Relaxed crystal structures

AlMoO3(PO4) (R-3m), relaxed in r2SCAN+rVV10:
{"group": "R-3m", "cell": {"a": 5.493, "c": 28.428}, "sites": [["Al", "6c", 0, 0, 0.2433], ["Mo", "6c", 0, 0, 0.0829], ["P", "6c", 0, 0, 0.3576], ["O", "6c", 0, 0, 0.3039], ["O", "18h", 0.1535, 0.8465, 0.6252], ["O", "18h", 0.163, 0.837, 0.886]]}

AlMoO3(PO4) (P213), relaxed in r2SCAN+rVV10:
{"group": "P2_13", "cell": {"a": 8.15}, "sites": [["Al", "4a", 0.9685, 0.9685, 0.9685], ["P", "4a", 0.3748, 0.3748, 0.3748], ["Mo", "4a", 0.6204, 0.6204, 0.6204], ["O", "4a", 0.4895, 0.4895, 0.4895], ["O", "12b", 0.4587, 0.2115, 0.3605], ["O", "12b", 0.5849, 0.8264, 0.5789]]}

AlMoO3(PO4) (P21/c), relaxed in r2SCAN+rVV10:
{"group": "P2_1/c", "cell": {"a": 7.483, "b": 7.895, "c": 8.2, "beta": 97.88}, "sites": [["Al", "2a", 0, 0, 0], ["Al", "2d", 0.5, 0, 0.5], ["O", "2b", 0.5, 0, 0], ["O", "2c", 0, 0, 0.5], ["P", "4e", 0.3779, 0.3879, 0.3635], ["O", "4e", 0.3914, 0.2016, 0.4043], ["O", "4e", 0.4312, 0.4373, 0.2002], ["O", "4e", 0.1781, 0.4414, 0.3653], ["Mo", "4e", 0.0842, 0.6335, 0.8397], ["O", "4e", -0.0387, 0.821, 0.849], ["O", "4e", 0.1549, 0.6206, 0.6426], ["O", "4e", 0.2955, 0.6472, 0.9503]]}

AlMoO3(PO4) (P21/c), relaxed in r2SCAN+rVV10:
{"group": "P2_1/n", "cell": {"a": 5.004, "b": 12.813, "c": 8.156, "beta": 91.3}, "sites": [["Al", "4e", 0.2032, 0.1375, 0.8718], ["P", "4e", 0.6903, 0.9892, 0.8146], ["Mo", "4e", 0.7043, 0.3181, 0.9488], ["O", "4e", 0.4109, 0.0325, 0.7869], ["O", "4e", 0.8863, 0.0686, 0.8803], ["O", "4e", 0.3087, 0.1115, 0.0861], ["O", "4e", 0.787, 0.9546, 0.636], ["O", "4e", 0.0989, 0.1754, 0.6491], ["O", "4e", 0.489, 0.2362, 0.8406], ["O", "4e", 0.0211, 0.263, 0.9462]]}

AlMoO3(PO4) (P1), relaxed in r2SCAN+rVV10:
{"group": "P1", "cell": {"a": 5.273, "b": 5.113, "c": 42.867, "alpha": 89.93, "beta": 89.94, "gamma": 90.13}, "sites": [["Mo", "1a", 0.03, 0.02, 0.0385], ["Mo", "1a", 0.5269, 0.4842, 0.039], ["Mo", "1a", 0.8967, 0.9873, 0.1227], ["Mo", "1a", 0.395, 0.5246, 0.1229], ["Mo", "1a", 0.0267, 0.0198, 0.207], ["Mo", "1a", 0.5285, 0.4838, 0.2067], ["Mo", "1a", 0.89, 0.9887, 0.291], ["Mo", "1a", 0.39, 0.5217, 0.2898], ["O", "1a", -0.0643, 0.1178, -0.0005], ["O", "1a", 0.4664, 0.3691, -0.0006], ["O", "1a", -0.0146, 0.9079, 0.0825], ["O", "1a", 0.4775, 0.6058, 0.0829], ["O", "1a", -0.0572, 0.0993, 0.1668], ["O", "1a", 0.4426, 0.4062, 0.1666], ["O", "1a", -0.0261, 0.9026, 0.2512], ["O", "1a", 0.4857, 0.6062, 0.2503], ["O", "1a", -0.0446, 0.1486, 0.3324], ["O", "1a", 0.3944, 0.356, 0.3326], ["O", "1a", 0.1796, 0.3116, 0.0501], ["O", "1a", 0.6826, 0.2028, 0.0517], ["O", "1a", 0.2817, 0.8103, 0.0304], ["O", "1a", 0.7796, 0.6989, 0.0323], ["O", "1a", 0.1381, 0.3183, 0.1164], ["O", "1a", 0.6398, 0.1917, 0.1162], ["O", "1a", 0.2514, 0.8181, 0.1341], ["O", "1a", 0.7522, 0.6924, 0.1336], ["O", "1a", 0.1728, 0.3137, 0.2178], ["O", "1a", 0.6711, 0.1894, 0.2177], ["O", "1a", 0.284, 0.8153, 0.2006], ["O", "1a", 0.7865, 0.688, 0.2], ["O", "1a", 0.1327, 0.3267, 0.2805], ["O", "1a", 0.6357, 0.1938, 0.2834], ["O", "1a", 0.2453, 0.814, 0.3018], ["O", "1a", 0.7399, 0.7012, 0.3039], ["P", "1a", 0.1791, 0.2438, 0.3528], ["O", "1a", 0.0837, 0.4613, 0.3741], ["O", "1a", 0.275, 0.0116, 0.3717], ["Al", "1a", 0.179, 0.7428, 0.3941], ["O", "1a", 0.4515, 0.6661, 0.4153], ["O", "1a", 0.9071, 0.8313, 0.4146], ["P", "1a", 0.6743, 0.7695, 0.4346], ["O", "1a", 0.5903, 1.0206, 0.4508], ["O", "1a", 0.7474, 0.5615, 0.4586], ["Al", "1a", 0.6657, 0.2694, 0.4768], ["O", "1a", -0.0661, 0.1753, 0.4976], ["O", "1a", 0.3915, 0.3248, 0.4986], ["P", "1a", 0.1684, 0.2205, 0.5177], ["O", "1a", 0.1034, 0.4197, 0.543], ["O", "1a", 0.2457, -0.0398, 0.5323], ["Al", "1a", 0.1791, 0.7192, 0.5598], ["O", "1a", 0.4541, 0.6739, 0.5816], ["O", "1a", 0.9125, 0.817, 0.5806], ["P", "1a", 0.6769, 0.7771, 0.6008], ["O", "1a", 0.6019, 1.0398, 0.6149], ["O", "1a", 0.7382, 0.5798, 0.6265], ["Al", "1a", 0.6651, 0.2774, 0.6428], ["O", "1a", -0.0688, 0.1777, 0.6635], ["O", "1a", 0.3897, 0.3191, 0.6647], ["P", "1a", 0.1661, 0.216, 0.6838], ["O", "1a", 0.1041, 0.4124, 0.7095], ["O", "1a", 0.24, -0.0475, 0.6978], ["Al", "1a", 0.1764, 0.7147, 0.7258], ["O", "1a", 0.4513, 0.6716, 0.7477], ["O", "1a", 0.9095, 0.8152, 0.7464], ["P", "1a", 0.6751, 0.7739, 0.7667], ["O", "1a", 0.5998, 1.0355, 0.7811], ["O", "1a", 0.7393, 0.5754, 0.7922], ["Al", "1a", 0.6637, 0.2747, 0.8087], ["O", "1a", -0.0698, 0.1717, 0.8294], ["O", "1a", 0.3869, 0.3233, 0.8303], ["P", "1a", 0.163, 0.2236, 0.8496], ["O", "1a", 0.0926, 0.429, 0.874], ["O", "1a", 0.2429, -0.0311, 0.8653], ["Al", "1a", 0.1782, 0.7208, 0.8918], ["O", "1a", 0.4593, 0.6565, 0.9119], ["O", "1a", 0.9134, 0.8237, 0.9132], ["P", "1a", 0.6865, 0.726, 0.9324], ["O", "1a", 0.6009, 0.9435, 0.9545], ["O", "1a", 0.7742, 0.4807, 0.9498], ["Al", "1a", 0.6915, 0.2243, 0.9745]]}

AlMoO3(PO4) (P21/c), relaxed in r2SCAN+rVV10:
{"group": "P2_1/n", "cell": {"a": 4.968, "b": 5.402, "c": 19.748, "beta": 100.1}, "sites": [["Al", "4e", 0.2062, 0.2499, 0.0515], ["P", "4e", 0.6293, 0.2499, 0.9501], ["Mo", "4e", 0.9841, 0.2581, 0.2286], ["O", "4e", 0.3577, 0.2438, -0.0245], ["O", "4e", 0.8645, 0.2532, 0.0116], ["O", "4e", 0.3529, 0.5178, 0.0937], ["O", "4e", 0.3403, 0.9785, 0.0945], ["O", "4e", 0.2876, 0.0974, 0.262], ["O", "4e", -0.037, 0.2681, 0.1427], ["O", "4e", 0.7432, 0.4964, 0.2618]]}

AlCrO3(PO4) (P21/c), no spin, relaxed in r2SCAN+rVV10:
{"group": "P2_1/n", "cell": {"a": 4.934, "b": 5.516, "c": 19.602, "beta": 97.83}, "sites": [["Al", "4e", 0.2087, 0.2504, 0.049], ["P", "4e", 0.6503, 0.2496, 0.9505], ["Cr", "4e", 0.9068, 0.3535, 0.2274], ["O", "4e", 0.367, 0.2531, -0.0268], ["O", "4e", 0.8643, 0.2477, 0.0151], ["O", "4e", 0.3097, 0.5225, 0.0922], ["O", "4e", 0.3162, 0.9799, 0.092], ["O", "4e", 0.2882, -0.1061, 0.2413], ["O", "4e", -0.0999, 0.2621, 0.1516], ["O", "4e", 0.736, 0.6344, 0.2248]]}

AlMoO3(PO4) (P21), relaxed in r2SCAN+rVV10:
{"group": "P2_1", "cell": {"a": 4.87, "b": 8.307, "c": 6.85, "beta": 100}, "sites": [["Al", "2a", 0.22, 0.245, 0.2048], ["Mo", "2a", 0.2914, 0.9988, 0.6198], ["P", "2a", 0.6664, 0.077, 1.0017], ["O", "2a", 0.5093, 0.114, 0.1679], ["O", "2a", 0.9494, 0.1552, 0.0211], ["O", "2a", 0.669, 0.8972, 0.9613], ["O", "2a", 0.4866, 0.147, 0.798], ["O", "2a", 0.1374, 0.1033, 0.408], ["O", "2a", 0.4777, 0.3539, 0.4352], ["O", "2a", -0.0335, 0.3984, 0.2824]]}

AlMoO3(PO4) (P21/c), relaxed in r2SCAN+rVV10:
{"group": "P2_1/c", "cell": {"a": 5.022, "b": 6.939, "c": 15.774, "beta": 90.1}, "sites": [["Al", "4e", 0.2459, 0.0496, 0.1233], ["P", "4e", 0.7393, 0.8121, 0.0681], ["Mo", "4e", 0.7258, 0.3888, 0.1645], ["O", "4e", 0.552, 0.9088, 0.1302], ["O", "4e", 1.0308, 0.8551, 0.0842], ["O", "4e", 0.3425, 0.1626, 0.0233], ["O", "4e", 0.703, 0.5851, 0.0845], ["O", "4e", 0.1607, 0.9787, 0.2392], ["O", "4e", 0.4246, 0.2718, 0.18], ["O", "4e", -0.0528, 0.2186, 0.1271]]}

AlMoO3(PO4) (P21), relaxed in r2SCAN+rVV10:
{"group": "P2_1", "cell": {"a": 5.088, "b": 6.772, "c": 8.035, "beta": 91.79}, "sites": [["Al", "2a", 0.2516, 0, 0.7801], ["P", "2a", 0.7639, 0.2597, 0.879], ["Mo", "2a", 0.7348, 0.6778, 0.6355], ["O", "2a", 0.5652, 0.1224, 0.7987], ["O", "2a", 1.0416, 0.1789, 0.8861], ["O", "2a", 0.3228, 0.8363, 0.9557], ["O", "2a", 0.7656, 0.4466, 0.7556], ["O", "2a", 0.1843, 0.133, 0.5701], ["O", "2a", 0.4272, 0.7895, 0.6374], ["O", "2a", -0.0459, 0.8456, 0.7208]]}

AlMoO3(PO4) (P21/c), relaxed in r2SCAN+rVV10:
{"group": "P2_1/n", "cell": {"a": 5.108, "b": 12.902, "c": 8.255, "beta": 90.93}, "sites": [["Al", "4e", 0.2327, 0.169, 0.8473], ["Mo", "4e", 0.7119, 0.98, 0.7834], ["P", "4e", 0.7352, 0.2943, 0.9667], ["O", "4e", 0.4181, 0.0467, 0.7644], ["O", "4e", 0.9476, 0.0697, 0.8385], ["O", "4e", 0.3121, 0.1092, 0.0601], ["O", "4e", 0.7867, 0.9148, 0.5876], ["O", "4e", 0.1564, 0.2089, 0.6412], ["O", "4e", 0.5431, 0.2378, 0.8575], ["O", "4e", 1.0185, 0.2656, 0.9389]]}

AlMoO3(PO4) (R3), relaxed in r2SCAN+rVV10:
{"group": "R3", "cell": {"a": 5.061, "c": 157.098}, "sites": [["Mo", "3a", 0, 0, 0.6723], ["Mo", "3a", 0, 0, 0.3531], ["Mo", "3a", 0, 0, 0.0338], ["Mo", "3a", 0, 0, 0.7145], ["Mo", "3a", 0, 0, 0.3952], ["Mo", "3a", 0, 0, 0.0759], ["Mo", "3a", 0, 0, 0.7566], ["Mo", "3a", 0, 0, 0.4375], ["O", "9b", 0.6185, -0.008, 0.3332], ["O", "9b", 0.3982, 0.0022, 0.0139], ["O", "9b", 0.6021, 0.0017, 0.6945], ["O", "9b", 0.3995, 0.0017, 0.3753], ["O", "9b", 0.6022, 0.0018, 0.056], ["O", "9b", 0.3998, 0.0018, 0.7367], ["O", "9b", 0.6013, 0.002, 0.4174], ["O", "9b", 0.4074, -0.0003, 0.0981], ["O", "9b", 0.5739, 0.9846, 0.7788], ["P", "3a", 0, 0, 0.1152], ["O", "3a", 0, 0, 0.1249], ["Al", "3a", 0, 0, 0.1358], ["O", "9b", 0.3945, 0.9771, 0.473], ["P", "3a", 0, 0, 0.8095], ["O", "3a", 0, 0, 0.8192], ["Al", "3a", 0, 0, 0.8301], ["O", "9b", 0.5827, 0.9771, 0.1673], ["P", "3a", 0, 0, 0.5037], ["O", "3a", 0, 0, 0.5135], ["Al", "3a", 0, 0, 0.5244], ["O", "9b", 0.3943, 0.9771, 0.8615], ["P", "3a", 0, 0, 0.198], ["O", "3a", 0, 0, 0.2077], ["Al", "3a", 0, 0, 0.2186], ["O", "9b", 0.5827, 0.9771, 0.5558], ["P", "3a", 0, 0, 0.8923], ["O", "3a", 0, 0, 0.902], ["Al", "3a", 0, 0, 0.9129], ["O", "9b", 0.3943, 0.9771, 0.2501], ["P", "3a", 0, 0, 0.5866], ["O", "3a", 0, 0, 0.5963], ["Al", "3a", 0, 0, 0.6072], ["O", "9b", 0.5827, 0.9771, 0.9444], ["P", "3a", 0, 0, 0.2808], ["O", "3a", 0, 0, 0.2906], ["Al", "3a", 0, 0, 0.3015], ["O", "9b", 0.3942, 0.977, 0.6386], ["P", "3a", 0, 0, 0.9751], ["O", "3a", 0, 0, 0.9848], ["Al", "3a", 0, 0, 0.9957]]}

AlMoO3(PO4) (P-1), relaxed in r2SCAN+rVV10:
{"group": "P-1", "cell": {"a": 5.306, "b": 6.629, "c": 7.32, "alpha": 64.23, "beta": 95.68, "gamma": 76.07}, "sites": [["Al", "2i", 0.8512, 0.6825, 0.0499], ["P", "2i", 0.3451, 0.7588, 0.2356], ["Mo", "2i", 0.2622, 0.7907, 0.6703], ["O", "2i", 0.1425, 0.632, 0.2402], ["O", "2i", 0.6218, 0.6129, 0.2333], ["O", "2i", 0.7415, 0.9969, 0.9477], ["O", "2i", 0.3947, 0.7785, 0.4405], ["O", "2i", 0.0634, 0.6554, 0.8568], ["O", "2i", 0.5565, 0.7262, 0.8371], ["O", "2i", 0.1277, 0.0905, 0.5803]]}

AlMoO3(PO4) (P21/c), relaxed in r2SCAN+rVV10:
{"group": "P2_1/c", "cell": {"a": 7.516, "b": 5.264, "c": 13.687, "beta": 116.39}, "sites": [["Al", "4e", 0.9791, 0.8851, 0.0983], ["P", "4e", 0.7745, 0.3782, 0.1343], ["Mo", "4e", 0.3187, 0.3809, 0.1275], ["O", "4e", 0.8009, 0.13, 0.0875], ["O", "4e", 0.8107, 0.6071, 0.0754], ["O", "4e", 0.1041, 0.9041, 0.2446], ["O", "4e", 0.547, 0.3877, 0.1048], ["O", "4e", 0.1387, 0.1278, 0.0645], ["O", "4e", 0.1802, 0.6566, 0.1029], ["O", "4e", 0.4062, 0.3286, 0.2627]]}
